Relaxed structures from a DFT study of one CO2 molecule on free-standing pristine hexagonal bilayer SiO2

They can include metastable forms, forms that only their symmetry keeps from distorting, and reference structures, such as a clean host or a free molecule. Many lattices were held, and may come from another functional. Learned potentials proposed many of the starting structures, and made any amorphous part.

A sheet (1 C, 58 O and 28 Si atoms), relaxed in r2SCAN+rVV10:
87
Lattice="13.1536 4.5565 0 -10.5229 9.1131 0 0 0 18" pbc="T T F"
O 1.291 2.229 5.406
O -1.34 2.315 5.406
O 3.922 2.315 5.404
O -5.212 4.549 5.402
O 0.049 4.55 5.404
O 5.311 4.551 5.403
O 10.573 4.55 5.401
O -6.601 6.785 5.401
O -1.34 6.786 5.404
O 3.921 6.786 5.403
O 9.183 6.785 5.404
O -3.971 6.871 5.402
O 1.29 6.872 5.404
O 6.552 6.871 5.403
O -7.842 9.107 5.402
O -2.582 9.107 5.402
O 2.68 9.107 5.403
O -3.971 11.343 5.403
O 1.291 11.342 5.399
O -1.34 11.428 5.401
O 3.922 11.428 5.399
Si 2.631 1.512 5.94
Si 0 3.032 5.942
Si 5.262 3.032 5.939
Si -5.261 6.068 5.937
Si 0 6.069 5.94
Si 5.261 6.07 5.939
Si 10.523 6.069 5.94
Si -7.892 7.588 5.934
Si -2.631 7.588 5.938
Si 2.63 7.588 5.938
Si 7.892 7.587 5.939
Si -2.631 10.626 5.937
Si 2.631 10.626 5.934
Si 0.001 12.144 5.934
O -5.262 6.068 7.55
O -7.894 7.585 7.547
O -2.629 10.626 7.55
O 2.632 10.63 7.548
O 0.003 12.142 7.547
O 2.635 1.508 7.552
O 0.001 3.033 7.553
O 5.263 3.032 7.551
O -0.001 6.07 7.552
O 5.261 6.07 7.551
O 10.522 6.064 7.552
O -2.633 7.588 7.551
O 2.63 7.59 7.551
O 7.892 7.588 7.551
Si 2.633 1.512 9.166
Si 0.002 3.031 9.167
Si 5.264 3.031 9.164
Si -5.262 6.066 9.162
Si -0.001 6.068 9.165
Si 5.26 6.069 9.164
Si 10.524 6.069 9.165
Si -7.89 7.589 9.159
Si -2.633 7.586 9.163
Si 2.629 7.588 9.164
Si 7.892 7.585 9.164
Si -2.629 10.624 9.162
Si 2.632 10.626 9.16
Si 0 12.145 9.159
O -1.319 2.277 9.697
O 1.322 2.278 9.696
O 3.951 2.269 9.701
O 10.517 4.548 9.699
O 0.002 4.551 9.702
O 5.261 4.55 9.7
O -6.581 6.82 9.696
O -3.95 6.829 9.699
O -1.319 6.826 9.699
O 1.312 6.833 9.7
O 3.944 6.828 9.699
O 6.575 6.829 9.7
O 9.206 6.824 9.7
O -7.883 9.105 9.699
O -2.633 9.106 9.699
O 2.632 9.109 9.695
O 7.895 9.105 9.699
O -3.94 11.389 9.699
O -1.309 11.377 9.697
O 1.321 11.395 9.7
O 3.942 11.395 9.7
O 0.007 0.063 11.6
C 2.629 12.675 12.098
O 2.62 11.621 12.601

A sheet (1 C, 58 O and 28 Si atoms), relaxed in r2SCAN+rVV10:
87
Lattice="13.1536 4.5565 0 -10.5229 9.1131 0 0 0 18" pbc="T T F"
O -1.283 2.217 5.381
O 3.978 2.217 5.383
O 1.347 2.305 5.383
O 6.609 2.304 5.385
O -0.044 4.539 5.386
O 5.217 4.539 5.385
O 10.478 4.539 5.385
O -3.915 6.773 5.386
O 1.347 6.773 5.386
O 6.609 6.773 5.385
O -6.546 6.861 5.387
O -1.284 6.86 5.386
O 3.978 6.862 5.386
O 9.24 6.862 5.384
O -7.936 9.095 5.384
O -2.675 9.095 5.386
O 2.586 9.096 5.387
O 7.847 9.096 5.385
O -1.284 11.33 5.386
O 3.977 11.33 5.388
O 1.346 11.419 5.388
Si 2.637 1.501 5.917
Si 0.006 3.019 5.917
Si 5.268 3.02 5.919
Si -5.256 6.058 5.921
Si 0.007 6.058 5.92
Si 5.268 6.058 5.92
Si 10.53 6.059 5.917
Si -7.887 7.577 5.922
Si -2.624 7.576 5.921
Si 2.637 7.577 5.921
Si 7.899 7.577 5.919
Si -2.625 10.614 5.921
Si 2.636 10.615 5.923
Si 0.005 12.134 5.922
O 2.635 1.504 7.53
O 0.005 3.015 7.531
O 5.266 3.019 7.532
O -5.255 6.058 7.533
O 0.007 6.057 7.533
O 5.269 6.058 7.533
O 10.533 6.063 7.53
O -7.886 7.582 7.534
O -2.624 7.575 7.533
O 2.637 7.575 7.534
O 7.9 7.577 7.532
O -2.626 10.613 7.533
O 2.636 10.614 7.535
O 0.002 12.137 7.534
Si 2.638 1.499 9.141
Si 0.005 3.019 9.142
Si 5.267 3.02 9.145
Si -5.256 6.059 9.146
Si 0.008 6.057 9.146
Si 5.27 6.058 9.145
Si 10.527 6.057 9.142
Si -7.888 7.576 9.147
Si -2.624 7.575 9.146
Si 2.638 7.576 9.147
Si 7.899 7.579 9.145
Si -2.626 10.613 9.146
Si 2.635 10.614 9.149
Si 0.003 12.132 9.147
O 1.315 2.247 9.682
O -1.306 2.253 9.685
O 3.945 2.269 9.68
O 0.009 4.536 9.678
O 5.274 4.539 9.681
O 10.521 4.54 9.68
O -6.572 6.817 9.682
O -3.941 6.819 9.682
O -1.31 6.812 9.682
O 1.322 6.816 9.682
O 3.953 6.814 9.681
O 6.585 6.818 9.681
O 9.217 6.822 9.68
O -7.877 9.096 9.682
O -2.62 9.094 9.682
O 2.639 9.094 9.683
O 7.899 9.097 9.681
O -3.946 11.365 9.681
O -1.316 11.378 9.682
O 1.313 11.364 9.678
O 3.953 11.371 9.68
O 2.596 13.593 11.544
C 0.03 0.961 12.078
O 0.095 1.994 12.619

A sheet (1 C, 58 O and 28 Si atoms), relaxed in r2SCAN+rVV10:
87
Lattice="13.1536 4.5565 0 -10.5229 9.1131 0 0 0 18" pbc="T T F"
O 0 0 6.086
C 0 0 7.245
O -1.336 2.306 7.609
O 1.329 2.31 7.609
O 3.951 2.291 7.608
O 6.577 2.279 7.615
O -5.262 4.557 7.616
O -0.009 4.567 7.608
O 5.275 4.559 7.616
O 10.488 4.553 7.61
O -6.563 6.837 7.609
O -3.937 6.823 7.616
O -1.31 6.849 7.616
O 1.316 6.834 7.615
O 3.942 6.822 7.616
O 6.568 6.845 7.616
O 9.195 6.833 7.609
O -7.858 9.117 7.609
O -2.645 9.111 7.616
O 2.639 9.103 7.609
O -1.32 11.379 7.609
O 1.302 11.36 7.609
O 3.967 11.364 7.61
Si 2.641 1.53 8.15
Si 5.266 3.042 8.152
Si -0.005 3.053 8.15
Si -5.255 6.073 8.153
Si -0.001 6.082 8.152
Si 5.262 6.076 8.154
Si 10.508 6.079 8.151
Si -7.877 7.591 8.151
Si -2.631 7.594 8.154
Si 2.632 7.588 8.152
Si 7.886 7.597 8.153
Si -2.636 10.628 8.152
Si 2.635 10.617 8.15
Si -0.011 12.14 8.15
O 0 0 8.425
O 2.64 1.527 9.759
O -0.003 3.05 9.759
O 5.261 3.039 9.764
O -5.26 6.076 9.765
O 0 6.076 9.764
O 5.262 6.076 9.766
O 10.511 6.079 9.76
O -7.88 7.591 9.76
O -2.631 7.594 9.766
O 2.631 7.593 9.764
O 7.891 7.594 9.765
O -2.631 10.631 9.764
O 2.633 10.62 9.759
O -0.009 12.142 9.76
Si 2.63 1.521 11.372
Si -0.002 3.038 11.372
Si 5.261 3.038 11.377
Si -5.261 6.076 11.378
Si 0 6.075 11.377
Si 5.262 6.076 11.379
Si 10.521 6.074 11.372
Si -7.891 7.595 11.372
Si -2.631 7.594 11.379
Si 2.631 7.594 11.378
Si 7.892 7.594 11.378
Si -2.631 10.632 11.378
Si 2.632 10.631 11.372
Si 0 12.149 11.372
O -1.296 2.242 11.905
O 3.965 2.244 11.912
O 1.335 2.315 11.904
O 6.597 2.313 11.912
O -0.042 4.556 11.912
O 5.222 4.557 11.913
O 10.481 4.555 11.905
O -3.926 6.8 11.914
O 1.335 6.799 11.912
O 6.597 6.801 11.914
O -6.556 6.871 11.912
O -1.295 6.87 11.914
O 3.966 6.87 11.914
O 9.228 6.869 11.913
O -7.933 9.114 11.904
O -2.671 9.113 11.914
O 2.591 9.113 11.912
O 7.852 9.113 11.913
O -1.294 11.355 11.912
O 1.337 11.426 11.904
O 3.968 11.356 11.905

A sheet (1 C, 58 O and 28 Si atoms), relaxed in r2SCAN+rVV10:
87
Lattice="13.1536 4.5565 0 -10.5229 9.1131 0 0 0 18" pbc="T T F"
O 0.899 12.676 5.384
C 1.799 13.194 5.919
O 0.073 0.044 6.447
O -1.31 2.296 8.315
O 1.33 2.289 8.318
O 3.959 2.289 8.313
O 6.59 2.288 8.315
O -5.236 4.562 8.315
O 0.014 4.565 8.314
O 5.276 4.567 8.315
O 10.552 4.565 8.312
O -6.567 6.832 8.314
O -3.936 6.849 8.314
O -1.306 6.84 8.315
O 1.324 6.845 8.315
O 3.955 6.842 8.315
O 6.585 6.85 8.315
O 9.214 6.829 8.316
O -7.865 9.119 8.318
O -2.614 9.123 8.315
O 2.64 9.122 8.316
O -1.302 11.403 8.318
O 1.333 11.405 8.313
O 3.96 11.395 8.314
Si 2.644 1.526 8.848
Si 0.013 3.045 8.849
Si 5.274 3.047 8.849
Si -7.878 7.6 8.849
Si -5.247 6.082 8.85
Si 0.01 6.083 8.85
Si 5.272 6.085 8.851
Si 10.537 6.084 8.855
Si -2.619 7.604 8.85
Si 2.64 7.602 8.851
Si 7.905 7.6 8.851
Si -2.618 10.642 8.851
Si 2.646 10.639 8.854
Si 0.014 12.159 8.854
O 2.644 1.526 10.461
O 0.007 3.044 10.462
O 5.274 3.047 10.462
O -5.248 6.081 10.463
O 0.011 6.083 10.463
O 5.272 6.085 10.463
O 10.534 6.078 10.466
O -7.883 7.596 10.462
O -2.62 7.604 10.463
O 2.64 7.603 10.464
O 7.905 7.6 10.464
O -2.618 10.641 10.463
O 2.639 10.641 10.466
O 0.016 12.161 10.466
Si 2.643 1.526 12.073
Si 0.011 3.045 12.075
Si 5.272 3.046 12.075
Si -5.249 6.083 12.075
Si 0.011 6.083 12.076
Si 5.272 6.084 12.076
Si 10.535 6.083 12.079
Si -7.881 7.601 12.074
Si -2.62 7.603 12.076
Si 2.641 7.602 12.077
Si 7.903 7.602 12.077
Si -2.619 10.64 12.076
Si 2.642 10.64 12.079
Si 0.012 12.159 12.079
O -1.305 2.289 12.613
O 1.325 2.283 12.609
O 3.956 2.289 12.611
O 6.587 2.284 12.611
O -5.246 4.564 12.612
O 0.015 4.564 12.611
O 5.275 4.565 12.611
O 10.538 4.564 12.616
O -6.567 6.839 12.611
O -3.936 6.846 12.612
O -1.306 6.84 12.611
O 1.324 6.845 12.612
O 3.955 6.84 12.612
O 6.586 6.846 12.612
O 9.217 6.839 12.613
O -7.877 9.12 12.609
O -2.616 9.122 12.612
O 2.645 9.121 12.613
O -1.305 11.402 12.611
O 1.325 11.396 12.615
O 3.956 11.402 12.613
